Relaxed structures from a DFT study of F on O's site in amorphous In-Ga-Zn oxide (In:Ga:Zn = 1:4:1)

They can include metastable forms and reference structures, such as a clean host or a free molecule. Learned potentials proposed many of the starting structures, and made any amorphous part.

A periodic cell (FGa48In12O101Zn12, charge +1), relaxed in r2SCAN:
174
Lattice="12.9088 0 0 0 12.9088 0 0 0 12.9088" pbc="T T T"
In 2.812 10.144 0.014
O 8.141 1.361 0.21
In 1.29 0.148 0.261
O 10.778 9.342 0.34
O 4.848 10.856 0.487
Ga 7.324 4.09 0.624
O 6.796 5.915 0.62
O 12.528 1.286 0.696
O 0.16 3.717 0.948
Ga 6.231 9.71 0.896
Zn 10.99 0.112 1.083
Ga 0.853 5.416 1.127
O 7.826 10.689 1.107
Ga 4.54 12.573 1.09
O 12.787 11.518 1.163
O 10.204 2.089 1.253
Ga 8.909 6.577 1.29
O 4.222 6.744 1.447
O 3.903 2.976 1.529
In 11.894 7.999 1.535
O 2.754 12.354 1.477
O 8.877 4.754 1.668
Ga 11.837 2.697 1.992
O 6.995 2.839 1.96
O 2.36 9.644 1.968
Ga 8.568 1.727 2.107
O 0.66 6.945 2.109
Ga 6.008 6.979 2.133
O 7.734 7.729 2.145
O 10.3 7.079 2.422
O 5.447 8.867 2.396
Ga 0.797 10.584 2.522
O 4.907 0.409 2.73
O 9.327 12.825 2.694
Ga 2.591 3.159 2.808
O 1.76 4.772 2.831
Ga 8.417 11.12 2.886
In 5.387 2.463 3.134
O 11.403 4.112 3.14
Zn 3.549 5.768 3.053
Ga 3.671 8.999 3.056
O 12.713 9.174 3.141
Ga 9.574 4.34 3.34
O 11.905 1.337 3.446
O 1.855 1.603 3.375
Zn 2.913 12.838 3.492
O 5.517 6.017 3.611
O 8.996 2.574 3.757
O 2.884 7.475 3.823
Ga 0.882 7.763 3.846
O 9.439 9.971 3.825
O 6.892 11.192 3.893
O 1.384 11.627 3.886
In 9.021 7.881 3.954
Ga 10.605 0.196 4.136
O 3.955 3.71 4.076
Zn 0.053 4.737 4.154
O 8.853 5.656 4.449
O 4.218 10.075 4.441
Zn 5.735 12.572 4.371
Zn 6.15 9.504 4.483
Ga 0.452 1.58 4.578
O 11.509 11.579 4.551
O 12.759 6.502 4.781
O 6.252 1.514 4.885
O 7.188 7.988 5.063
O 0.478 3.239 5.331
Ga 6.016 6.557 5.306
O 3.971 12.745 5.308
Ga 0.365 11.442 5.43
O 10.426 8.304 5.518
O 1.409 8.543 5.507
Ga 10.606 10.166 5.484
In 8.149 1.848 5.618
O 9.764 0.565 5.712
Ga 2.934 7.503 5.836
Ga 3.898 4.333 5.873
Ga 3.549 11.008 5.905
O 0.457 0.369 5.974
Ga 11.667 7.124 6.088
O 4.751 7.675 6.075
O 5.625 4.925 6.21
Ga 8.922 5.356 6.245
O 2.638 5.669 6.183
O 12.339 10.223 6.513
Zn 4.417 1.327 6.561
O 8.321 3.637 6.564
O 1.88 10.99 6.612
O 3.099 2.892 6.685
O 10.622 5.718 6.703
O 9.514 10.854 6.886
Ga 1.336 3.379 6.967
O 4.785 10.415 7.14
Ga 0.98 9.394 7.248
Ga 9.927 12.594 7.437
O 7.637 5.982 7.47
O 5.752 2.512 7.617
Ga 6.751 4.09 7.56
O 12.471 7.604 7.744
O 2.434 8.101 7.716
Zn 5.307 8.594 7.652
Ga 0.382 0.395 7.82
O 0.343 4.693 7.777
O 8.565 0.973 7.997
Zn 11.344 4.741 8.133
In 1.453 6.329 8.149
O 11.554 0.053 8.286
O 4.462 0.271 8.332
O 0.827 2.148 8.284
O 10.903 2.967 8.644
Ga 5.041 11.472 8.629
In 8.605 10.05 8.687
O 9.47 8.073 8.752
O 6.952 8.682 8.834
O 6.889 11.458 8.768
Ga 7.908 7.07 8.918
Ga 9.209 2.391 9.018
Ga 11.182 7.505 9.092
Ga 5.183 1.754 9.195
O 7.931 3.696 9.153
F 5.621 4.681 9.199
O 1.197 9.811 9.199
O 1.524 12.737 9.153
O 2.835 5.159 9.282
O 4.667 7.659 9.319
O 9.441 11.854 9.39
Ga 12.473 2.7 9.554
Ga 7.808 12.809 9.626
O 10.927 5.793 9.721
Ga 4.368 5.931 9.743
In 2.895 8.75 9.779
O 4.381 10.355 9.97
Zn 2.21 1.344 10.153
O 6.672 1.324 10.218
Ga 1.065 11.317 10.193
O 3.852 2.357 10.295
O 1.263 7.102 10.269
O 7.359 6.169 10.495
Zn 5.876 9.267 10.472
In 10.997 12.805 10.457
O 9.448 1.433 10.634
O 0.374 3.846 10.743
Ga 7.238 4.226 10.736
O 11.483 8.344 10.708
O 12.521 1.321 10.791
Zn 1.674 5.173 10.851
O 12.301 11.27 10.953
O 8.768 9.705 11.16
O 7.429 12.133 11.465
O 4.744 6.031 11.553
Ga 0.164 7.782 11.556
In 10.779 5.311 11.733
O 2.046 11.652 11.739
Ga 9.962 8.513 11.792
O 3.211 8.406 11.901
Ga 6.754 0.856 12.038
O 11.114 3.328 11.987
O 8.597 4.03 12.033
Ga 6.411 6.79 11.963
O 1.951 1.89 12.136
O 6.086 3.542 12.069
Ga 0.043 2.67 12.23
Ga 9.553 2.385 12.282
O 6.29 8.596 12.268
In 4.042 2.683 12.374
O 9.453 6.853 12.426
Ga 8.673 11.138 12.351
O 10.328 11.975 12.529
Ga 12.064 10.541 12.622
O 5.062 0.831 12.701
O 2.181 5.479 12.709
O 12.363 6.427 12.697
Ga 3.48 6.774 12.722
O 0.542 9.201 12.657

A periodic cell (FGa48In12O101Zn12, charge +1), relaxed in HSE06:
174
Lattice="12.9088 0 0 0 12.9088 0 0 0 12.9088" pbc="T T T"
In 1.298 0.15 0.25
O 8.148 1.369 0.212
O 10.825 9.323 0.343
O 4.838 10.856 0.488
Ga 7.323 4.086 0.619
O 6.798 5.913 0.62
O 12.553 1.289 0.704
O 0.165 3.719 0.946
Ga 6.224 9.713 0.888
Zn 11.014 0.113 1.062
Ga 0.864 5.41 1.126
O 7.821 10.682 1.116
O 12.808 11.518 1.146
Ga 4.535 12.568 1.099
O 10.221 2.068 1.243
Ga 8.901 6.572 1.293
O 4.227 6.765 1.421
O 3.912 2.962 1.526
O 2.75 12.381 1.473
In 11.883 7.977 1.556
O 8.88 4.756 1.664
O 2.379 9.669 1.944
Ga 11.842 2.695 1.989
O 7.009 2.84 1.958
Ga 8.582 1.729 2.1
O 0.627 6.912 2.131
Ga 6 6.979 2.129
O 7.726 7.71 2.155
O 10.281 7.087 2.43
O 5.445 8.872 2.39
Ga 0.814 10.588 2.504
O 4.893 0.4 2.739
O 9.312 12.83 2.715
Ga 2.621 3.153 2.824
O 1.794 4.766 2.821
Ga 8.411 11.123 2.896
Zn 3.527 5.806 3.021
Ga 3.67 9.017 3.048
In 5.405 2.443 3.118
O 11.415 4.115 3.125
O 12.738 9.173 3.114
Ga 9.592 4.359 3.328
O 1.851 1.617 3.396
O 11.901 1.34 3.452
Zn 2.905 12.853 3.494
O 5.479 6.025 3.601
O 9.031 2.593 3.73
O 2.867 7.503 3.808
O 9.425 9.966 3.832
Ga 0.872 7.765 3.855
O 6.892 11.194 3.9
O 1.378 11.627 3.878
In 9.01 7.881 3.961
Ga 10.603 0.197 4.139
O 3.981 3.651 4.09
Zn 0.052 4.747 4.154
O 4.215 10.081 4.435
Zn 5.746 12.588 4.384
O 8.867 5.65 4.456
Zn 6.15 9.504 4.463
Ga 0.443 1.589 4.584
O 11.497 11.581 4.557
O 6.33 1.51 4.814
O 12.746 6.509 4.788
O 7.172 7.969 5.048
O 0.464 3.244 5.333
Ga 5.989 6.553 5.292
O 3.98 12.754 5.329
Ga 0.362 11.446 5.421
O 10.423 8.305 5.512
O 1.405 8.528 5.515
Ga 10.602 10.165 5.485
In 8.184 1.878 5.558
O 9.766 0.581 5.716
Ga 2.926 7.491 5.832
Ga 3.9 4.319 5.863
Ga 3.556 11.011 5.899
O 0.447 0.37 5.976
Ga 11.651 7.118 6.096
O 4.738 7.674 6.069
O 5.622 4.925 6.205
Ga 8.915 5.344 6.249
O 2.647 5.662 6.162
O 12.346 10.223 6.501
Zn 4.317 1.312 6.628
O 8.304 3.627 6.56
O 1.885 10.986 6.589
O 3.07 2.904 6.693
O 10.611 5.712 6.709
O 9.516 10.859 6.888
Ga 1.312 3.395 6.969
O 4.785 10.422 7.14
Ga 0.988 9.404 7.235
Ga 9.918 12.599 7.436
O 7.647 5.964 7.483
O 5.716 2.511 7.624
Ga 6.737 4.073 7.555
Zn 5.298 8.597 7.645
O 12.45 7.601 7.748
O 2.421 8.096 7.715
Ga 0.356 0.413 7.819
O 0.341 4.722 7.768
O 8.576 0.949 8.037
Zn 11.347 4.752 8.148
In 1.443 6.343 8.162
O 11.537 0.058 8.292
O 0.783 2.164 8.274
O 4.454 0.264 8.373
Ga 5.046 11.466 8.632
O 10.884 2.987 8.676
In 8.6 10.045 8.668
O 9.463 8.079 8.758
O 6.953 8.677 8.827
O 6.892 11.446 8.774
Ga 7.906 7.067 8.916
Ga 9.201 2.379 9.038
Ga 11.174 7.517 9.098
Ga 5.204 1.746 9.213
O 7.903 3.666 9.159
F 5.618 4.707 9.18
O 1.219 9.832 9.182
O 1.5 12.761 9.151
O 2.826 5.18 9.286
O 4.654 7.667 9.309
O 9.443 11.818 9.409
Ga 12.449 2.682 9.571
Ga 7.819 12.786 9.632
O 10.929 5.809 9.735
Ga 4.363 5.941 9.735
In 2.892 8.757 9.767
O 4.38 10.349 9.96
Zn 2.225 1.343 10.164
O 6.681 1.295 10.23
Ga 1.066 11.329 10.185
O 3.873 2.344 10.316
O 1.254 7.11 10.263
O 7.364 6.17 10.501
Zn 5.865 9.25 10.464
In 10.99 12.786 10.459
O 9.466 1.427 10.65
O 0.377 3.826 10.742
Ga 7.242 4.231 10.74
O 11.486 8.35 10.71
O 12.493 1.315 10.809
Zn 1.657 5.175 10.849
O 12.309 11.273 10.951
O 8.772 9.681 11.202
O 4.745 6.049 11.539
O 7.45 12.12 11.475
Ga 0.167 7.789 11.555
In 10.803 5.323 11.735
O 2.049 11.658 11.731
Ga 9.98 8.505 11.81
O 3.215 8.417 11.879
Ga 6.775 0.831 12.046
O 11.116 3.349 12.006
O 8.589 4.02 12.034
Ga 6.411 6.785 11.967
O 1.959 1.882 12.133
O 6.079 3.562 12.068
Ga 0.046 2.668 12.235
Ga 9.56 2.391 12.281
O 6.28 8.59 12.269
In 4.065 2.655 12.383
O 9.477 6.844 12.442
Ga 8.685 11.122 12.364
O 10.336 11.958 12.535
O 0.58 9.215 12.623
Ga 12.095 10.53 12.615
O 5.091 0.822 12.723
O 2.173 5.511 12.702
O 12.369 6.441 12.694
Ga 3.482 6.789 12.701
In 2.813 10.144 12.896

A periodic cell (FGa48In12O101Zn12, charge -1), relaxed in r2SCAN:
174
Lattice="12.9088 0 0 0 12.9088 0 0 0 12.9088" pbc="T T T"
O 8.12 1.395 0.144
In 1.352 0.134 0.363
O 10.88 9.392 0.384
O 4.802 10.88 0.451
Ga 7.332 4.108 0.62
O 6.86 5.962 0.571
O 12.554 1.291 0.781
Ga 6.199 9.751 0.822
Zn 10.991 0.147 1.021
O 0.091 3.759 0.985
Ga 0.836 5.455 1.14
O 7.807 10.697 1.096
O 12.866 11.484 1.105
Ga 4.648 12.608 1.122
O 4.283 6.763 1.242
O 10.166 2.096 1.253
Ga 8.849 6.585 1.319
O 3.957 2.578 1.581
In 11.778 7.926 1.613
O 2.891 12.579 1.646
O 8.839 4.762 1.694
O 2.368 9.737 1.914
Ga 11.776 2.723 2.022
O 7.01 2.883 1.953
Ga 5.991 7.039 2.041
Ga 8.507 1.669 2.062
O 7.709 7.761 2.177
O 0.406 6.761 2.336
O 5.412 8.898 2.318
O 2.092 4.795 2.428
O 5.637 0.314 2.521
O 10.208 7.027 2.532
Ga 0.767 10.537 2.506
O 9.279 12.797 2.667
Ga 2.668 3.132 2.756
Zn 3.599 5.864 2.879
Ga 8.369 11.09 2.896
Ga 3.658 9.049 2.995
In 5.449 2.35 3.127
O 12.689 9.144 3.126
O 11.224 4.075 3.228
O 1.756 1.704 3.436
Ga 9.373 4.251 3.389
O 11.821 1.372 3.486
O 5.491 6.06 3.514
Zn 2.729 12.891 3.563
O 2.866 7.508 3.718
O 8.838 2.479 3.788
O 9.458 9.946 3.782
Ga 0.831 7.725 3.887
O 1.275 11.629 3.859
In 8.964 7.869 4.012
Ga 10.511 0.212 4.127
O 4.011 3.608 4.055
O 6.953 11.114 4.059
Zn 5.738 12.508 4.331
O 4.191 10.109 4.382
Zn 12.388 4.775 4.544
Ga 0.35 1.657 4.618
O 8.679 5.513 4.566
Zn 6.08 9.493 4.629
O 11.456 11.616 4.567
O 6.142 1.482 5.035
O 12.754 6.539 4.982
O 7.178 7.977 5.096
O 3.922 12.774 5.139
Ga 6.018 6.536 5.224
O 0.322 3.286 5.427
O 1.448 8.614 5.428
Ga 0.311 11.48 5.428
Ga 10.56 10.186 5.464
O 10.359 8.328 5.559
O 9.67 0.52 5.702
In 8.057 1.847 5.756
Ga 3.882 4.343 5.78
Ga 2.951 7.539 5.751
Ga 3.54 11.048 5.845
O 0.446 0.406 5.982
O 4.77 7.732 5.959
O 5.628 4.938 6.125
O 2.667 5.711 6.103
Ga 11.595 7.209 6.218
Zn 4.511 1.422 6.436
Ga 8.918 5.163 6.354
O 12.339 10.21 6.478
O 3.053 2.914 6.61
O 10.652 5.667 6.64
O 1.884 11.033 6.569
O 8.837 3.398 6.821
O 9.514 10.832 6.899
Ga 1.32 3.394 7.005
O 4.891 10.454 6.973
Ga 0.999 9.425 7.212
Ga 9.9 12.581 7.427
O 7.664 5.95 7.487
O 2.438 8.141 7.618
Zn 5.328 8.605 7.591
O 5.672 2.707 7.66
Ga 0.354 0.448 7.837
O 0.374 4.745 7.798
O 12.476 7.651 7.802
O 8.501 0.952 7.954
Ga 6.242 4.485 7.958
O 4.569 0.278 8.119
In 1.545 6.339 8.129
Zn 11.379 4.808 8.16
O 11.53 0.083 8.261
O 0.784 2.192 8.332
Ga 5.127 11.48 8.509
Ga 9.12 2.562 8.709
O 10.901 3.057 8.72
In 8.632 10.048 8.744
O 6.953 11.478 8.73
O 9.566 8.085 8.801
O 7.002 8.664 8.798
Ga 7.999 7.079 8.901
Ga 5.146 1.733 9.134
O 1.228 9.858 9.141
O 1.512 12.752 9.139
O 7.753 3.739 9.155
O 2.977 5.234 9.219
Ga 11.292 7.545 9.235
O 4.667 7.679 9.193
Ga 4.712 5.798 9.44
O 9.469 11.87 9.364
Ga 12.438 2.76 9.645
Ga 7.851 12.87 9.597
In 2.881 8.706 9.695
O 10.939 5.811 9.774
O 4.372 10.382 9.796
Zn 2.135 1.341 10.203
O 6.614 1.289 10.17
O 1.261 7.107 10.159
Ga 1.082 11.329 10.187
O 3.819 2.254 10.259
Zn 5.727 9.163 10.396
O 9.383 1.492 10.485
O 7.485 6.188 10.493
In 10.975 12.844 10.455
O 12.524 1.321 10.808
O 0.459 3.855 10.813
Ga 7.286 4.259 10.789
Zn 1.873 5.103 10.789
O 11.626 8.305 10.857
O 12.308 11.281 10.944
O 8.899 9.729 11.168
O 4.869 6.128 11.347
O 7.447 12.122 11.424
Ga 0.369 7.536 11.729
O 3.442 8.469 11.743
In 10.69 5.291 11.78
Ga 10.06 8.528 11.844
O 2.046 11.664 11.766
Ga 6.48 6.847 11.906
Ga 6.745 0.832 11.979
O 11.135 3.288 11.95
O 8.67 4.074 12.042
O 6.143 3.545 12.081
O 1.919 1.822 12.176
Ga 9.543 2.355 12.177
O 6.364 8.658 12.198
Ga 0.075 2.658 12.288
F 3.134 4.414 12.263
Ga 8.686 11.158 12.339
In 4.067 2.6 12.355
Ga 3.543 6.747 12.507
O 9.422 6.915 12.484
O 10.275 12.09 12.482
O 5.045 0.746 12.584
O 1.74 6.336 12.627
O 0.716 9.149 12.593
Ga 12.249 10.429 12.562
O 12.156 6.423 12.844
In 2.83 10.074 12.829

A periodic cell (FGa48In12O101Zn12, charge -1), relaxed in HSE06:
174
Lattice="12.9088 0 0 0 12.9088 0 0 0 12.9088" pbc="T T T"
O 8.127 1.417 0.14
In 1.353 0.13 0.354
O 10.919 9.376 0.387
O 4.801 10.891 0.453
Ga 7.335 4.106 0.619
O 6.857 5.962 0.574
O 12.568 1.289 0.786
Ga 6.193 9.757 0.817
Zn 10.996 0.158 0.997
O 0.093 3.756 0.982
Ga 0.848 5.443 1.139
O 7.804 10.693 1.099
O 12.891 11.474 1.087
Ga 4.643 12.618 1.123
O 10.178 2.086 1.249
O 4.287 6.787 1.229
Ga 8.847 6.583 1.325
O 3.968 2.586 1.581
In 11.781 7.901 1.616
O 2.887 12.601 1.637
O 8.833 4.766 1.701
O 2.391 9.758 1.897
Ga 11.78 2.719 2.019
O 7.02 2.88 1.955
Ga 5.99 7.041 2.043
Ga 8.522 1.677 2.059
O 7.706 7.746 2.186
O 0.402 6.738 2.338
O 5.413 8.903 2.311
O 2.108 4.782 2.421
O 5.611 0.322 2.53
O 10.199 7.043 2.533
Ga 0.781 10.533 2.489
O 9.269 12.802 2.68
Ga 2.69 3.128 2.768
Zn 3.582 5.894 2.855
Ga 8.368 11.093 2.897
Ga 3.659 9.055 2.989
In 5.462 2.35 3.122
O 12.714 9.13 3.094
O 11.228 4.068 3.222
Ga 9.382 4.257 3.387
O 11.821 1.372 3.493
O 1.761 1.715 3.454
O 5.47 6.069 3.509
Zn 2.716 12.893 3.562
O 2.852 7.526 3.707
O 8.847 2.488 3.78
O 9.444 9.947 3.792
O 1.265 11.623 3.849
Ga 0.822 7.716 3.887
In 8.961 7.874 4.014
Ga 10.512 0.208 4.128
O 4.029 3.578 4.067
O 6.954 11.122 4.053
Zn 5.747 12.522 4.335
O 4.19 10.101 4.382
Zn 12.393 4.767 4.542
Ga 0.348 1.654 4.623
O 8.701 5.505 4.575
Zn 6.087 9.498 4.608
O 11.446 11.612 4.574
O 6.165 1.489 5.034
O 12.717 6.542 4.968
O 7.167 7.965 5.079
O 3.926 12.77 5.138
Ga 5.995 6.54 5.216
O 0.316 3.278 5.433
O 1.435 8.585 5.436
Ga 0.31 11.474 5.421
Ga 10.554 10.185 5.47
O 10.355 8.329 5.555
O 9.666 0.519 5.7
In 8.077 1.856 5.732
Ga 3.884 4.339 5.78
Ga 2.943 7.529 5.75
Ga 3.547 11.048 5.839
O 0.436 0.397 5.983
O 4.757 7.733 5.958
O 5.62 4.951 6.131
O 2.67 5.707 6.084
Ga 11.582 7.205 6.223
Zn 4.512 1.423 6.444
Ga 8.916 5.159 6.363
O 12.343 10.206 6.471
O 1.887 11.016 6.544
O 3.042 2.922 6.61
O 10.636 5.677 6.672
O 8.816 3.393 6.823
O 9.515 10.834 6.906
Ga 1.313 3.398 7.006
O 4.889 10.462 6.974
Ga 1.001 9.423 7.203
Ga 9.894 12.584 7.428
O 7.671 5.941 7.504
O 2.426 8.131 7.621
Zn 5.317 8.61 7.589
O 5.653 2.72 7.675
Ga 0.334 0.455 7.834
O 0.383 4.761 7.784
O 12.457 7.65 7.806
O 8.511 0.944 7.964
Ga 6.244 4.488 7.963
O 4.583 0.279 8.127
In 1.546 6.343 8.143
Zn 11.392 4.818 8.179
O 11.516 0.083 8.265
O 0.751 2.197 8.32
Ga 5.132 11.481 8.507
Ga 9.114 2.558 8.713
O 10.887 3.073 8.736
In 8.628 10.047 8.734
O 6.956 11.472 8.737
O 9.555 8.093 8.815
O 7.002 8.667 8.795
Ga 7.991 7.082 8.906
Ga 5.157 1.732 9.141
O 1.245 9.868 9.13
O 1.487 12.763 9.139
O 7.745 3.729 9.166
O 2.975 5.241 9.218
Ga 11.281 7.555 9.239
O 4.658 7.686 9.192
Ga 4.705 5.808 9.447
O 9.465 11.854 9.373
Ga 7.855 12.86 9.599
Ga 12.418 2.737 9.651
In 2.88 8.711 9.688
O 10.946 5.825 9.791
O 4.373 10.382 9.785
Zn 2.147 1.33 10.212
O 6.621 1.276 10.171
O 1.267 7.108 10.161
Ga 1.076 11.33 10.18
O 3.835 2.23 10.277
Zn 5.724 9.163 10.39
O 9.393 1.49 10.489
O 7.478 6.198 10.502
In 10.965 12.825 10.459
O 12.489 1.314 10.82
O 0.458 3.83 10.803
Ga 7.291 4.273 10.792
Zn 1.87 5.085 10.787
O 11.627 8.306 10.859
O 12.31 11.276 10.946
O 8.902 9.716 11.197
O 4.858 6.143 11.35
O 7.459 12.126 11.432
Ga 0.375 7.533 11.725
O 3.43 8.484 11.733
In 10.701 5.3 11.783
O 2.042 11.662 11.759
Ga 6.467 6.845 11.917
Ga 10.074 8.526 11.86
Ga 6.76 0.833 11.979
O 11.133 3.305 11.964
O 8.671 4.082 12.043
O 6.147 3.561 12.081
O 1.913 1.809 12.172
Ga 9.545 2.368 12.164
F 3.136 4.393 12.245
O 6.349 8.655 12.201
Ga 0.073 2.653 12.287
Ga 8.688 11.152 12.343
In 4.076 2.595 12.36
Ga 3.537 6.772 12.501
O 9.443 6.912 12.5
O 10.27 12.089 12.479
O 5.069 0.758 12.6
O 1.748 6.321 12.624
O 0.743 9.144 12.572
Ga 12.278 10.41 12.555
O 12.167 6.427 12.837
In 2.84 10.086 12.815
